Relaxed surfaces of VNiAl (Cmcm)

Miller indices refer to the conventional cell with roughly a = 3.1 Å, b = 12.6 Å, c = 3.9 Å. A slab's termination, or an adsorbate's site, needn't be the most stable one. Unless it was free, the lattice is the bulk crystal's, which may come from another functional.

A (010) slab with OH added as an adsorbate (Al8HNi8OV8), relaxed in RPBE with the first 16 atoms held:
26
Lattice="3.0982 3.9634 0 -3.0982 3.9634 0 0 0 25.1763" pbc="T T F"
Al 0 0.991 5.979
Al 0 4.954 5.979
Ni -1.549 2.973 6.154
Ni 1.549 2.973 6.154
V 0 2.973 8.077
V 0 6.936 8.077
V -1.549 4.954 8.252
V 1.549 4.954 8.252
Ni 0 0.991 10.311
Al -1.549 2.973 10.313
Al 1.549 2.973 10.313
Ni 0 4.954 10.311
Ni 0 2.973 12.365
Al -1.549 4.954 12.363
Al 1.549 4.954 12.363
Ni 0 6.936 12.365
V -1.516 2.979 14.444
V 1.526 2.971 14.45
V -0.026 0.976 14.57
V 0.018 4.948 14.573
Ni -1.677 4.997 16.423
Ni 1.662 4.993 16.549
Al 0.035 6.911 16.604
Al -0.015 3.035 16.798
O 0.617 3.89 18.278
H 0.043 4.498 18.773

A (010) slab with OH added as an adsorbate (Al8HNi8OV8), relaxed in RPBE with the first 16 atoms held:
26
Lattice="3.0982 3.9634 0 -3.0982 3.9634 0 0 0 25.1763" pbc="T T F"
Al 0 0.991 5.979
Al 0 4.954 5.979
Ni -1.549 2.973 6.154
Ni 1.549 2.973 6.154
V 0 2.973 8.077
V 0 6.936 8.077
V -1.549 4.954 8.252
V 1.549 4.954 8.252
Ni 0 0.991 10.311
Al -1.549 2.973 10.313
Al 1.549 2.973 10.313
Ni 0 4.954 10.311
Ni 0 2.973 12.365
Al -1.549 4.954 12.363
Al 1.549 4.954 12.363
Ni 0 6.936 12.365
V -1.523 2.965 14.449
V 1.523 2.965 14.449
V 0 0.994 14.571
V 0 4.968 14.573
Ni -1.362 4.91 16.493
Ni 1.362 4.91 16.493
Al 0 6.994 16.599
Al 0 2.879 16.767
O 0 1.713 18.161
H 0 2.006 19.087

A (010) slab with OH added as an adsorbate (Al8HNi8OV8), relaxed in RPBE with the first 16 atoms held:
26
Lattice="3.0982 3.9634 0 -3.0982 3.9634 0 0 0 25.1763" pbc="T T F"
Al 0 0.991 5.979
Al 0 4.954 5.979
Ni -1.549 2.973 6.154
Ni 1.549 2.973 6.154
V 0 2.973 8.077
V 0 6.936 8.077
V -1.549 4.954 8.252
V 1.549 4.954 8.252
Ni 0 0.991 10.311
Al -1.549 2.973 10.313
Al 1.549 2.973 10.313
Ni 0 4.954 10.311
Ni 0 2.973 12.365
Al -1.549 4.954 12.363
Al 1.549 4.954 12.363
Ni 0 6.936 12.365
V -1.549 2.973 14.415
V 1.549 2.97 14.469
V 0.004 0.987 14.579
V -0.004 4.95 14.579
Ni 1.549 4.884 16.442
Ni -1.549 5.098 16.519
Al -0.061 3.002 16.723
Al 0.061 6.966 16.723
O -1.549 3.329 18.04
H -1.549 3.642 18.962
